Relaxed point defects in KY3S5 (Cmcm)

Each is one defect in a periodic cell, named by the atoms that it adds and removes. Nearby atoms may have rearranged, and its site needn't be the most stable one. Unless it was free, the lattice is the bulk crystal's, which may come from another functional.

One S vacancy (K10S49Y30, charge +2), relaxed in r2SCAN+rVV10:
89
Lattice="-9.9197 -6.5698 0 9.9197 -6.5698 0 0 0 17.1866" pbc="T T T"
Y -2.022 -6.519 0.002
Y 2.021 -6.519 0.002
S -1.958 -11.337 0.783
S 1.957 -11.338 0.783
S -3.983 -4.77 0.805
S 0 -4.76 0.793
S 3.984 -4.771 0.804
Y -0.001 -9.495 1.511
Y -3.953 -9.603 1.916
Y 3.952 -9.603 1.916
Y -1.987 -3.013 1.902
Y 1.986 -3.013 1.902
S -5.928 -7.866 2.326
S -1.91 -7.909 2.32
S 1.909 -7.909 2.32
S 5.928 -7.867 2.326
S 0 -1.262 2.303
S -3.759 -10.566 4.295
S 3.758 -10.566 4.295
K -7.92 -6.447 4.294
K 7.919 -6.448 4.295
K -3.979 -6.267 4.294
K 3.978 -6.267 4.294
K -0.001 -6.241 4.294
S -2.018 -3.928 4.293
S 2.017 -3.928 4.294
S -5.927 -7.865 6.262
S -1.911 -7.911 6.267
S 1.911 -7.91 6.265
S 5.927 -7.866 6.263
S 0 -1.264 6.287
Y -3.955 -9.604 6.674
Y 3.953 -9.603 6.674
Y -1.988 -3.015 6.685
Y 1.988 -3.014 6.685
Y 0.001 -9.494 7.079
S -1.958 -11.337 7.803
S 1.959 -11.34 7.804
S -3.983 -4.772 7.785
S 0.001 -4.758 7.796
S 3.982 -4.773 7.786
Y -5.95 -6.591 8.6
Y 5.952 -6.59 8.6
Y -2.021 -6.52 8.585
Y 2.019 -6.522 8.585
Y -0.001 -0.023 8.646
S -3.957 -8.379 9.355
S 3.959 -8.379 9.355
S -1.99 -1.813 9.376
S 1.988 -1.813 9.376
S -0.002 -8.331 9.457
Y 0 -3.556 10.516
Y -3.975 -3.546 10.517
Y 3.975 -3.544 10.517
Y -2.012 -10.123 10.561
Y 2.011 -10.122 10.561
S 0 -11.828 10.937
S -5.952 -5.292 10.912
S -1.991 -5.283 10.909
S 1.991 -5.282 10.908
S 5.951 -5.292 10.913
S -5.938 -9.173 12.888
S 5.938 -9.174 12.888
S -1.987 -9.108 12.886
S 1.988 -9.108 12.886
K -7.938 -6.855 12.888
K 7.938 -6.855 12.888
K -3.983 -6.809 12.888
K 0 -6.787 12.887
K 3.983 -6.81 12.888
S 0 -2.614 12.888
S 0 -11.829 14.839
S -5.954 -5.29 14.863
S -1.991 -5.281 14.865
S 1.991 -5.281 14.865
S 5.953 -5.29 14.864
Y -2.009 -10.12 15.213
Y 2.008 -10.12 15.213
Y 0 -3.555 15.26
Y -3.975 -3.545 15.258
Y 3.974 -3.545 15.258
S -0.001 -8.329 16.324
S -3.959 -8.381 16.42
S 3.957 -8.381 16.42
S -1.991 -1.812 16.398
S 1.99 -1.811 16.399
Y -0.001 -0.025 17.13
Y -5.95 -6.59 17.176
Y 5.95 -6.591 17.175

One K vacancy (K9S50Y30, charge -1), relaxed in r2SCAN+rVV10:
89
Lattice="-9.9197 -6.5698 0 9.9197 -6.5698 0 0 0 17.1866" pbc="T T T"
Y -5.952 -6.569 0.003
Y -1.977 -6.574 0.023
Y 1.98 -6.571 0.022
Y 5.955 -6.568 0.002
S -0.001 -4.747 0.736
S -1.979 -11.335 0.779
S 1.982 -11.332 0.777
S -3.963 -4.764 0.778
S 3.969 -4.763 0.78
Y -3.957 -9.592 1.926
Y 3.962 -9.595 1.929
Y -1.971 -3.04 1.946
Y 1.972 -3.041 1.943
Y 0.001 -9.554 1.974
S -5.946 -7.866 2.317
S -1.991 -7.862 2.331
S 1.995 -7.863 2.328
S 5.948 -7.864 2.316
S 0.001 -1.28 2.308
S 0 -10.628 4.294
K -7.913 -6.346 4.292
K -3.867 -6.297 4.293
K 3.865 -6.294 4.293
K 7.913 -6.345 4.293
S -5.932 -4.006 4.296
S -1.898 -3.983 4.295
S 1.898 -3.979 4.294
S 5.932 -4.005 4.293
S -5.947 -7.861 6.269
S -1.995 -7.863 6.261
S 1.994 -7.861 6.257
S 5.945 -7.865 6.267
S 0 -1.282 6.278
Y 0.001 -9.551 6.613
Y -1.975 -3.039 6.644
Y 1.976 -3.039 6.644
Y -3.964 -9.593 6.661
Y 3.958 -9.593 6.662
S -1.981 -11.328 7.811
S 1.979 -11.332 7.811
S -3.969 -4.766 7.811
S 3.966 -4.768 7.815
S 0.002 -4.741 7.849
Y -0.002 -13.131 8.59
Y -5.958 -6.571 8.585
Y -1.974 -6.569 8.566
Y 1.971 -6.572 8.565
Y 5.958 -6.572 8.583
S -3.971 -8.37 9.377
S -0.003 -8.382 9.368
S 3.972 -8.369 9.378
S -1.984 -1.804 9.381
S 1.982 -1.803 9.38
Y -1.991 -10.114 10.503
Y 1.988 -10.112 10.502
Y -0.001 -3.555 10.509
Y -3.968 -3.547 10.505
Y 3.967 -3.545 10.507
S -0.001 -11.839 10.919
S -5.952 -5.28 10.916
S -1.991 -5.287 10.912
S 1.99 -5.287 10.909
S 5.949 -5.281 10.914
S -5.952 -9.171 12.889
S -1.984 -9.172 12.889
S 1.985 -9.171 12.887
S 5.953 -9.17 12.887
K -7.937 -6.831 12.886
K -3.968 -6.833 12.889
K 0 -6.83 12.885
K 3.968 -6.833 12.887
K 7.937 -6.83 12.886
S 0 -2.598 12.887
S 0.002 -11.841 14.853
S -5.953 -5.28 14.858
S -1.985 -5.289 14.864
S 1.987 -5.289 14.862
S 5.953 -5.278 14.857
Y -1.984 -10.114 15.274
Y 1.987 -10.113 15.272
Y -3.965 -3.551 15.268
Y 0.002 -3.551 15.267
Y 3.965 -3.552 15.269
S -3.974 -8.375 16.393
S 0.002 -8.377 16.408
S 3.974 -8.374 16.397
S -1.987 -1.803 16.398
S 1.988 -1.801 16.397
Y 0.001 -13.132 17.182

One Y vacancy (K10S50Y29, charge -3), relaxed in r2SCAN+rVV10:
89
Lattice="-9.9197 -6.5698 0 9.9197 -6.5698 0 0 0 17.1866" pbc="T T T"
Y 2.024 -6.57 -0.002
S -2.076 -11.237 0.806
S 2.076 -11.234 0.806
S -3.985 -4.799 0.795
S -0.001 -4.796 0.794
S 3.987 -4.797 0.795
Y 0 -9.691 1.808
Y -3.962 -9.587 1.867
Y 3.963 -9.588 1.866
Y -1.926 -2.958 1.852
Y 1.925 -2.96 1.851
S -5.962 -7.859 2.329
S -1.96 -7.869 2.315
S 1.961 -7.869 2.316
S 5.96 -7.858 2.333
S 0 -1.319 2.27
K -7.974 -6.303 4.165
K -3.979 -6.314 4.218
K 0 -6.315 4.22
K 3.977 -6.311 4.219
K 7.974 -6.303 4.166
S 0 -10.503 4.29
S -5.958 -3.967 4.305
S -2.006 -3.99 4.29
S 2.003 -3.989 4.29
S 5.957 -3.965 4.306
S -1.986 -7.852 6.265
S 1.986 -7.851 6.265
S -5.958 -7.846 6.261
S 5.956 -7.846 6.262
S 0 -1.281 6.264
Y 0 -9.594 6.65
Y 3.972 -9.594 6.649
Y -1.984 -3.031 6.623
Y 1.982 -3.033 6.624
Y -3.975 -9.593 6.651
S -1.982 -11.329 7.815
S 1.982 -11.332 7.817
S -3.969 -4.767 7.816
S -0.001 -4.765 7.812
S 3.969 -4.768 7.815
Y -5.959 -6.571 8.59
Y -1.983 -6.572 8.59
Y 1.981 -6.571 8.59
Y 5.959 -6.571 8.591
Y -0.002 -0.001 8.591
S -3.97 -8.375 9.367
S -0.001 -8.377 9.371
S 3.969 -8.374 9.365
S -1.984 -1.813 9.365
S 1.98 -1.811 9.364
Y -3.974 -3.548 10.532
Y -0.001 -3.548 10.532
Y 3.972 -3.549 10.531
Y -1.984 -10.111 10.557
Y 1.982 -10.11 10.558
S -0.001 -11.86 10.918
S -5.958 -5.296 10.92
S -1.987 -5.291 10.914
S 1.985 -5.291 10.915
S 5.955 -5.296 10.92
S -5.958 -9.178 12.876
S -2.005 -9.153 12.89
S 2.005 -9.152 12.891
S 5.957 -9.176 12.877
S -0.001 -2.64 12.893
K -7.975 -6.841 13.016
K -3.978 -6.831 12.96
K -0.001 -6.827 12.96
K 3.978 -6.829 12.963
K 7.973 -6.84 13.015
S -5.961 -5.286 14.848
S -0.002 -11.825 14.911
S -1.962 -5.274 14.864
S 1.96 -5.274 14.865
S 5.962 -5.285 14.852
Y -1.925 -10.183 15.329
Y 1.925 -10.186 15.328
Y -3.964 -3.555 15.315
Y 3.962 -3.556 15.314
Y 0 -3.453 15.374
S -3.987 -8.345 16.387
S 0.001 -8.347 16.389
S 3.984 -8.345 16.386
S -2.076 -1.909 16.374
S 2.076 -1.907 16.374
Y -6.104 -6.57 17.183
Y -2.023 -6.572 17.182
Y 6.104 -6.575 17.185

One Y vacancy (K10S50Y29, charge -2, atomic moments summing to 0.6 μB), relaxed in r2SCAN+rVV10:
89
Lattice="-9.9197 -6.5698 0 9.9197 -6.5698 0 0 0 17.1866" pbc="T T T"
S -2.059 -11.247 0.797
S 2.058 -11.243 0.796
S -3.989 -4.799 0.788
S -0.001 -4.791 0.79
S 3.989 -4.799 0.789
Y -0.001 -9.679 1.825
Y -1.973 -2.993 1.829
Y 1.972 -2.992 1.826
Y -3.954 -9.587 1.87
Y 3.955 -9.588 1.87
S -5.955 -7.861 2.325
S -1.962 -7.865 2.316
S 1.962 -7.866 2.315
S 5.955 -7.86 2.328
S 0 -1.359 2.307
K -7.959 -6.309 4.185
K -3.969 -6.311 4.227
K 0 -6.3 4.226
K 3.967 -6.313 4.227
K 7.957 -6.309 4.185
S -0.002 -10.519 4.29
S -5.951 -3.967 4.301
S -2.003 -3.953 4.278
S 5.947 -3.968 4.301
S 2.004 -3.95 4.276
S -5.952 -7.846 6.262
S -1.985 -7.85 6.263
S 1.984 -7.85 6.263
S 5.951 -7.847 6.262
S 0 -1.282 6.262
Y -1.987 -3.021 6.643
Y 1.986 -3.02 6.644
Y -3.97 -9.59 6.656
Y -0.001 -9.592 6.651
Y 3.969 -9.591 6.655
S -1.983 -11.331 7.815
S 1.982 -11.331 7.815
S -3.967 -4.764 7.814
S 0 -4.762 7.808
S 3.967 -4.764 7.813
Y -5.956 -6.571 8.59
Y -1.981 -6.571 8.59
Y 1.98 -6.572 8.591
Y 5.954 -6.572 8.59
Y -0.001 -0.001 8.59
S -3.968 -8.379 9.367
S -0.001 -8.381 9.373
S 3.966 -8.379 9.367
S -1.983 -1.811 9.366
S 1.981 -1.812 9.366
Y -1.988 -10.123 10.536
Y 1.986 -10.122 10.537
Y -3.97 -3.552 10.526
Y -0.001 -3.551 10.53
Y 3.969 -3.552 10.525
S -0.001 -11.86 10.919
S -5.952 -5.296 10.919
S -1.985 -5.293 10.918
S 1.984 -5.293 10.918
S 5.951 -5.296 10.919
S -5.947 -9.176 12.88
S -2.005 -9.194 12.905
S 2.002 -9.19 12.903
S 5.95 -9.176 12.88
S 0.001 -2.624 12.892
K -7.957 -6.835 12.996
K -3.968 -6.83 12.955
K -0.001 -6.843 12.955
K 3.969 -6.831 12.955
K 7.957 -6.835 12.996
S -0.001 -11.785 14.872
S -5.956 -5.28 14.857
S -1.963 -5.277 14.864
S 1.962 -5.278 14.864
S 5.955 -5.28 14.859
Y -3.954 -3.553 15.312
Y 3.952 -3.555 15.313
Y -1.97 -10.149 15.355
Y 1.97 -10.148 15.351
Y 0 -3.466 15.356
S -3.987 -8.345 16.392
S 0 -8.35 16.393
S 3.985 -8.345 16.393
S -2.055 -1.898 16.383
S 2.055 -1.895 16.382
Y -6.101 -6.572 17.184
Y -2.015 -6.571 17.183
Y 2.014 -6.569 17.184
Y 6.1 -6.575 17.185

One interstitial S atom (K10S51Y30, charge -2), relaxed in r2SCAN+rVV10:
91
Lattice="-9.9197 -6.5698 0 9.9197 -6.5698 0 0 0 17.1866" pbc="T T T"
Y 1.981 -6.563 0.271
S -0.227 -4.66 0.546
S 4.189 -4.657 0.553
S 1.98 -11.462 0.708
S -1.986 -11.394 0.709
S -3.968 -4.824 0.713
Y -3.946 -9.58 1.837
Y -2.006 -3.01 1.832
Y -0.055 -9.755 1.903
Y 4.017 -9.756 1.901
Y 1.981 -3.07 1.878
S -5.9 -7.85 2.245
S -0.055 -1.279 2.246
S 1.982 -8.344 2.34
S -1.928 -7.869 2.271
S 5.894 -7.873 2.27
S 1.973 -5.498 2.557
K -3.922 -6.375 4.237
K 7.885 -6.377 4.238
S -0.024 -10.666 4.339
S -3.927 -10.48 4.277
K -7.939 -6.47 4.274
S -5.935 -4.097 4.338
S -2.032 -3.906 4.273
K -0.052 -6.218 4.485
K 4.011 -6.221 4.474
S 1.982 -3.265 4.501
S -1.974 -7.871 6.299
S 1.982 -7.888 6.263
S 5.936 -7.867 6.299
S -5.88 -7.758 6.375
S -0.077 -1.187 6.378
Y 3.964 -9.634 6.649
Y -3.986 -9.573 6.662
Y -0.001 -9.635 6.651
Y -1.973 -3.001 6.66
Y 1.982 -2.882 6.873
S -0.009 -4.758 7.816
S 3.972 -4.759 7.817
S -2.003 -11.304 7.851
S 1.983 -11.316 7.87
S -3.954 -4.734 7.852
Y -1.992 -6.56 8.609
Y 1.981 -6.574 8.573
Y 5.955 -6.559 8.61
Y -0.018 -13.095 8.672
Y -5.939 -6.528 8.67
S -3.964 -8.359 9.416
S -0.003 -8.356 9.379
S 3.965 -8.357 9.378
S -1.994 -1.788 9.415
S 1.98 -1.714 9.507
Y -1.993 -10.091 10.53
Y 1.981 -10.072 10.54
Y -3.964 -3.52 10.53
Y -0.01 -3.546 10.514
Y 3.972 -3.546 10.514
S -1.989 -5.273 10.928
S 1.981 -5.281 10.894
S 5.951 -5.272 10.929
S -0.004 -11.793 10.977
S -5.954 -5.224 10.974
S -5.966 -9.157 12.849
S 0.011 -2.586 12.849
S -1.974 -9.121 12.876
S 1.981 -9.146 12.905
S 5.937 -9.123 12.878
K -7.937 -6.832 12.893
K -3.991 -6.847 12.877
K 0.022 -6.817 12.914
K 3.941 -6.818 12.913
K 7.953 -6.848 12.877
S -2.035 -5.298 14.744
S 5.999 -5.298 14.746
S 0.011 -11.842 14.802
S -5.968 -5.271 14.801
S 1.98 -5.347 14.957
Y -1.967 -10.125 15.247
Y -3.989 -3.557 15.248
Y -0.015 -3.604 15.226
Y 3.979 -3.608 15.225
Y 1.981 -10.097 15.304
S -3.954 -8.382 16.302
S -2.007 -1.809 16.299
S 1.984 -1.84 16.323
S -0.008 -8.417 16.407
S 3.972 -8.418 16.407
Y -5.96 -6.621 17.101
Y -1.972 -6.583 17.101
Y 5.933 -6.583 17.102
Y 0.005 -0.054 17.1

One interstitial K atom (K11S50Y30, charge +1), relaxed in r2SCAN+rVV10:
91
Lattice="-9.9197 -6.5698 0 9.9197 -6.5698 0 0 0 17.1866" pbc="T T T"
S 0.021 -4.654 0.509
S -3.912 -4.766 0.734
S 3.96 -4.771 0.728
S 1.999 -11.351 0.753
S -1.968 -11.342 0.751
Y -3.982 -9.63 1.873
Y 0.019 -9.626 1.861
Y 4.013 -9.631 1.869
Y -1.982 -2.966 1.858
Y 2.024 -2.975 1.858
S -2.01 -7.897 2.187
S 2.045 -7.894 2.187
S 5.962 -7.851 2.296
S -5.928 -7.849 2.293
S 0.024 -1.283 2.306
K 0.015 -5.981 2.963
S 0.019 -10.487 4.273
K -7.919 -6.277 4.275
K -3.941 -6.347 4.275
K 3.975 -6.346 4.277
K 7.957 -6.277 4.274
S -5.906 -3.958 4.271
S -1.944 -3.979 4.268
S 1.978 -3.98 4.272
S 5.941 -3.96 4.273
K 0.018 -6.001 5.57
S -5.928 -7.857 6.247
S 0.015 -1.289 6.246
S 5.969 -7.853 6.25
S -2.007 -7.903 6.362
S 2.042 -7.908 6.363
Y -3.98 -9.633 6.675
Y 0.015 -9.643 6.691
Y 4.022 -9.631 6.673
Y -1.987 -2.984 6.685
Y 2.021 -2.977 6.685
S -1.976 -11.359 7.793
S 2.014 -11.352 7.789
S -3.925 -4.778 7.817
S 3.958 -4.774 7.812
S 0.021 -4.667 8.026
Y -9.898 -6.577 8.584
Y -5.934 -6.581 8.589
Y 5.963 -6.577 8.592
Y -1.998 -6.584 8.72
Y 2.038 -6.587 8.721
S -3.965 -8.387 9.39
S 0.018 -8.378 9.405
S 4.001 -8.391 9.394
S -1.971 -1.794 9.355
S 2.005 -1.801 9.361
Y -1.967 -10.143 10.498
Y 2.003 -10.143 10.498
Y -3.942 -3.536 10.517
Y 3.982 -3.538 10.516
Y 0.015 -3.505 10.578
S 0.018 -11.861 10.899
S -5.915 -5.281 10.896
S 5.953 -5.28 10.9
S -1.962 -5.253 10.988
S 1.996 -5.25 10.988
S -1.987 -9.185 12.863
S 2.025 -9.188 12.864
S -5.955 -9.121 12.863
S 5.993 -9.125 12.866
K 0.019 -6.896 12.868
K -7.884 -6.759 12.868
K -3.954 -6.842 12.869
K 3.993 -6.844 12.867
K 7.923 -6.762 12.869
S 0.021 -2.416 12.861
S -1.959 -5.242 14.747
S 1.997 -5.246 14.743
S 0.021 -11.853 14.84
S -5.916 -5.279 14.829
S 5.955 -5.274 14.831
Y 0.022 -3.492 15.149
Y -1.968 -10.134 15.231
Y 2.012 -10.135 15.234
Y -3.95 -3.534 15.216
Y 3.982 -3.534 15.212
S -3.968 -8.381 16.343
S 0.022 -8.377 16.325
S 4.005 -8.375 16.344
S -1.978 -1.797 16.367
S 2.015 -1.786 16.373
Y -1.997 -6.584 17.011
Y 2.033 -6.578 17.012
Y -5.928 -6.561 17.143
Y 5.972 -6.567 17.142
Y 0.012 -0.013 17.149

One interstitial Y atom (K10S50Y31, charge +3), loosely relaxed in r2SCAN+rVV10:
91
Lattice="-9.9197 -6.5698 0 9.9197 -6.5698 0 0 0 17.1866" pbc="T T T"
S -1.951 -11.368 0.754
S 1.996 -11.353 0.765
S -3.983 -4.784 0.765
S -0.036 -4.799 0.754
S 3.966 -4.759 0.799
Y -3.803 -9.635 1.621
Y 1.815 -3.065 1.62
Y 0.034 -9.587 1.893
Y 3.966 -9.597 1.905
Y -2.021 -3.017 1.892
S -5.954 -7.874 2.162
S -2.002 -7.866 2.276
S 1.988 -7.849 2.313
S 5.945 -7.849 2.313
S 0.015 -1.297 2.277
S -3.843 -10.498 4.294
S -0.118 -10.475 4.295
K -0.029 -6.391 4.295
K 3.967 -6.42 4.296
K 7.961 -6.391 4.295
K -8.064 -6.161 4.297
K -3.843 -6.158 4.298
S -5.954 -3.977 4.295
S -1.869 -3.904 4.295
S 1.856 -3.93 4.295
Y 3.966 -2.631 4.294
S -2.002 -7.869 6.313
S 1.989 -7.85 6.276
S 5.945 -7.85 6.277
S 0.016 -1.298 6.313
S -5.953 -7.876 6.426
Y 0.034 -9.588 6.698
Y 3.967 -9.598 6.685
Y -2.021 -3.018 6.698
Y -3.803 -9.637 6.968
Y 1.816 -3.068 6.967
S -1.951 -11.37 7.835
S 1.997 -11.355 7.824
S -3.982 -4.786 7.824
S -0.036 -4.8 7.836
S 3.967 -4.761 7.792
Y 1.991 -6.616 8.634
Y 5.942 -6.616 8.634
Y -1.988 -6.575 8.654
Y 0.002 -0.005 8.654
Y -5.953 -6.483 8.758
S -3.975 -8.371 9.428
S -0.005 -8.387 9.386
S 3.966 -8.391 9.383
S -1.982 -1.817 9.385
S 1.988 -1.801 9.427
Y 1.969 -10.098 10.543
Y -3.956 -3.527 10.543
Y -1.966 -10.133 10.566
Y -0.02 -3.563 10.567
Y 3.966 -3.575 10.559
S 0.009 -11.853 10.95
S -1.996 -5.282 10.95
S 1.977 -5.285 10.923
S 5.956 -5.284 10.923
S -5.953 -5.238 11.01
S -5.953 -9.131 12.888
S -1.981 -9.123 12.888
S 1.979 -9.126 12.888
S 5.955 -9.126 12.888
K -7.944 -6.83 12.889
K -3.961 -6.829 12.889
K 0.005 -6.823 12.889
K 3.967 -6.826 12.889
K 7.928 -6.823 12.889
S -0.005 -2.553 12.888
S 0.009 -11.852 14.827
S -1.996 -5.281 14.826
S -5.953 -5.237 14.766
S 1.977 -5.283 14.853
S 5.956 -5.283 14.853
Y -1.967 -10.131 15.209
Y 1.968 -10.096 15.233
Y -0.021 -3.561 15.21
Y 3.966 -3.573 15.216
Y -3.956 -3.526 15.233
S -3.975 -8.369 16.347
S 1.987 -1.8 16.348
S -0.005 -8.385 16.391
S 3.966 -8.389 16.393
S -1.982 -1.815 16.391
Y -5.953 -6.48 17.018
Y -1.989 -6.574 17.122
Y 1.991 -6.614 17.142
Y 5.942 -6.614 17.142
Y 0.002 -0.004 17.123

S in place of one K atom (K9S51Y30, charge +1), relaxed in r2SCAN+rVV10:
90
Lattice="-9.9197 -6.5698 0 9.9197 -6.5698 0 0 0 17.1866" pbc="T T T"
Y 0.005 -13.101 0.005
Y -5.948 -6.575 0.004
Y 5.947 -6.576 0.003
S 0.003 -4.745 0.701
S -1.985 -11.344 0.799
S 1.989 -11.341 0.803
S -3.953 -4.787 0.783
S 3.958 -4.785 0.786
Y -1.974 -3.006 1.727
Y 1.976 -3.005 1.73
Y -3.957 -9.602 1.915
Y 3.962 -9.601 1.912
Y 0 -9.537 1.974
S -5.994 -7.908 2.334
S -2.004 -7.85 2.327
S 2.006 -7.851 2.325
S 5.999 -7.908 2.333
S 0.001 -1.339 2.31
S -0.001 -10.609 4.294
K -3.896 -6.361 4.293
K 3.894 -6.363 4.293
K -7.904 -6.291 4.293
K 7.906 -6.294 4.293
S -0.007 -5.189 4.291
S -5.805 -3.991 4.295
S -1.726 -4.014 4.294
S 1.717 -4.021 4.295
S 5.805 -3.994 4.295
S -5.998 -7.907 6.255
S 5.997 -7.908 6.254
S -2.002 -7.848 6.258
S 2.002 -7.848 6.261
S 0.002 -1.335 6.277
Y -0.001 -9.537 6.614
Y -3.956 -9.596 6.673
Y 3.957 -9.598 6.675
Y -1.971 -3.002 6.86
Y 1.972 -3.005 6.86
S -1.99 -11.342 7.789
S 1.989 -11.343 7.788
S -3.953 -4.778 7.802
S 3.96 -4.779 7.801
S -0.002 -4.75 7.888
Y -0.002 -13.098 8.583
Y -5.941 -6.572 8.583
Y -1.983 -6.606 8.601
Y 1.983 -6.6 8.602
Y 5.943 -6.576 8.584
S -3.982 -8.396 9.37
S 0.002 -8.395 9.364
S 3.978 -8.393 9.369
S -1.979 -1.803 9.399
S 1.98 -1.798 9.395
Y -1.985 -10.13 10.506
Y 1.988 -10.132 10.506
Y -3.973 -3.565 10.53
Y 3.968 -3.566 10.531
Y 0.003 -3.573 10.559
S 0.001 -11.862 10.911
S -5.95 -5.302 10.905
S -1.99 -5.298 10.925
S 1.991 -5.302 10.93
S 5.951 -5.299 10.903
S -5.958 -9.164 12.888
S -1.99 -9.201 12.887
S 1.994 -9.202 12.888
S 5.962 -9.163 12.887
K -3.964 -6.854 12.885
K 0 -6.873 12.887
K 3.969 -6.854 12.885
K -7.926 -6.813 12.887
K 7.929 -6.813 12.886
S 0.003 -2.551 12.888
S -1.993 -5.301 14.846
S 1.995 -5.301 14.844
S 0.001 -11.861 14.864
S -5.945 -5.306 14.869
S 5.952 -5.304 14.869
Y -3.971 -3.563 15.244
Y 0.002 -3.578 15.216
Y 3.976 -3.566 15.246
Y -1.988 -10.132 15.269
Y 1.993 -10.136 15.269
S -3.978 -8.389 16.41
S 0.004 -8.404 16.408
S 3.978 -8.391 16.406
S -1.975 -1.804 16.378
S 1.98 -1.806 16.376
Y -1.972 -6.604 17.172
Y 1.978 -6.602 17.171

S in place of one K atom (K9S51Y30, charge -1), relaxed in r2SCAN+rVV10:
90
Lattice="-9.9197 -6.5698 0 9.9197 -6.5698 0 0 0 17.1866" pbc="T T T"
Y -5.951 -6.605 0.007
Y 0.005 -0.02 0.002
Y -1.961 -6.571 0.083
S 0.073 -4.764 0.607
S -1.975 -11.364 0.765
S 1.984 -11.36 0.774
S -3.995 -4.778 0.782
S 3.964 -4.788 0.756
Y -3.981 -9.649 1.922
Y 3.951 -9.585 1.914
Y -1.96 -3.072 1.856
Y 1.943 -3.087 1.95
Y 0.014 -9.598 1.971
S -2.002 -7.964 2.321
S -5.958 -7.905 2.315
S 1.976 -7.859 2.306
S 5.921 -7.847 2.27
S -0.004 -1.309 2.318
S -1.146 -4.847 3.597
K -3.888 -6.313 4.244
S -0.006 -10.664 4.305
K -7.918 -6.393 4.287
K 7.909 -6.402 4.283
K 3.889 -6.337 4.279
S -6.017 -4.003 4.294
S 5.957 -4.036 4.308
S 2.08 -3.914 4.35
S -2.51 -3.516 4.408
S 2.008 -7.862 6.269
S 5.966 -7.873 6.323
S -5.916 -7.843 6.293
S -1.982 -7.85 6.261
S 0.012 -1.301 6.31
Y 0.011 -9.554 6.598
Y -3.942 -9.596 6.652
Y 3.966 -9.608 6.663
Y 2.02 -3.027 6.699
Y -1.938 -2.981 6.905
S -1.964 -11.33 7.826
S 2 -11.336 7.828
S -3.948 -4.764 7.848
S 0.014 -4.759 7.848
S 3.985 -4.764 7.837
Y 0.03 -13.109 8.605
Y -5.933 -6.577 8.615
Y -1.967 -6.595 8.587
Y 2.002 -6.591 8.579
Y 5.959 -6.55 8.615
S -3.954 -8.385 9.394
S 0.015 -8.386 9.371
S 3.989 -8.381 9.401
S 2.004 -1.798 9.406
S -1.972 -1.772 9.451
Y -1.969 -10.118 10.519
Y 2 -10.116 10.519
Y -3.959 -3.563 10.543
Y 0.029 -3.568 10.528
Y 3.982 -3.552 10.531
S 0.015 -11.849 10.937
S -5.942 -5.284 10.941
S -1.968 -5.294 10.923
S 2.005 -5.302 10.919
S 5.967 -5.28 10.944
S -5.946 -9.158 12.893
S -1.971 -9.182 12.895
S 1.994 -9.184 12.897
S 5.977 -9.179 12.907
K 0.01 -6.853 12.902
K 3.986 -6.86 12.892
K -7.928 -6.833 12.902
K -3.95 -6.845 12.908
K 7.945 -6.831 12.905
S 0.007 -2.583 12.873
S 2.02 -5.3 14.812
S 5.959 -5.278 14.837
S -0.001 -11.864 14.862
S -5.953 -5.304 14.862
S -1.982 -5.325 14.885
Y 0.017 -3.581 15.239
Y -1.98 -10.119 15.288
Y 1.986 -10.137 15.281
Y -3.958 -3.59 15.278
Y 3.977 -3.556 15.271
S -3.961 -8.389 16.407
S -0.001 -8.401 16.408
S 3.984 -8.405 16.366
S -1.978 -1.83 16.377
S 1.984 -1.823 16.39
Y 1.993 -6.599 17.158
Y 5.958 -6.583 17.159

S in place of one Y atom (K10S51Y29, charge +1), loosely relaxed in r2SCAN+rVV10:
90
Lattice="-9.9197 -6.5698 0 9.9197 -6.5698 0 0 0 17.1866" pbc="T T T"
Y 0.003 -13.07 0.073
S -2.071 -11.429 0.772
S 2.077 -11.427 0.771
S -3.922 -4.846 0.818
S 0.003 -4.795 0.781
S 3.925 -4.846 0.819
Y -3.933 -9.737 1.877
Y 3.938 -9.735 1.878
Y -2.005 -3.036 1.888
Y 2.008 -3.035 1.888
S -5.85 -7.932 2.31
S 5.856 -7.93 2.31
S 0.002 -1.336 2.333
S 0.002 -9.269 2.361
S -1.694 -7.968 2.404
S 1.697 -7.968 2.406
S 0.001 -10.33 4.055
K -7.922 -6.355 4.189
K 7.926 -6.354 4.189
S -3.86 -10.533 4.306
S 3.864 -10.534 4.306
K -3.994 -6.282 4.314
K 3.997 -6.281 4.315
S -2.04 -3.944 4.293
S 2.042 -3.944 4.292
K 0.002 -6.156 4.448
S -5.947 -7.838 6.249
S 5.95 -7.838 6.248
S 0.002 -1.24 6.234
S -1.966 -7.844 6.261
S 1.969 -7.845 6.261
Y -3.973 -9.573 6.684
Y 3.976 -9.574 6.683
Y -1.977 -2.988 6.667
Y 1.98 -2.988 6.667
Y 0.001 -9.494 6.816
S -1.96 -11.311 7.765
S 1.963 -11.31 7.765
S 0.002 -4.752 7.791
S -3.971 -4.742 7.791
S 3.975 -4.741 7.79
Y 0.001 -13.127 8.59
Y -5.953 -6.556 8.583
Y 5.955 -6.557 8.582
Y -2.009 -6.525 8.598
Y 2.012 -6.525 8.597
S -3.969 -8.36 9.364
S 3.971 -8.362 9.363
S 0.002 -8.346 9.353
S -1.987 -1.788 9.358
S 1.988 -1.789 9.357
Y -1.985 -10.101 10.536
Y 1.988 -10.102 10.536
Y -3.964 -3.533 10.522
Y 0.001 -3.526 10.517
Y 3.967 -3.533 10.522
S 0.001 -11.836 10.902
S -5.951 -5.268 10.896
S -1.974 -5.268 10.917
S 1.977 -5.268 10.917
S 5.954 -5.268 10.895
S -5.955 -9.158 12.895
S -2 -9.202 12.911
S 2.004 -9.202 12.91
S 5.96 -9.158 12.894
K 0.002 -6.87 12.929
K -7.929 -6.811 12.886
K -3.955 -6.836 12.868
K 3.959 -6.835 12.868
K 7.934 -6.81 12.887
S 0.002 -2.572 12.882
S -5.917 -5.304 14.843
S -1.973 -5.266 14.84
S 1.977 -5.264 14.841
S 5.922 -5.305 14.843
S 0.002 -11.896 14.883
Y -1.974 -10.168 15.308
Y 1.978 -10.168 15.307
Y -3.97 -3.559 15.26
Y 3.977 -3.558 15.262
Y 0.001 -3.5 15.264
S 0.002 -8.327 16.267
S -1.991 -1.824 16.42
S 1.993 -1.827 16.419
S -3.911 -8.418 16.454
S 3.917 -8.421 16.454
Y -1.919 -6.598 17.082
Y 1.924 -6.599 17.082
Y -5.939 -6.608 17.163
Y 5.94 -6.606 17.164
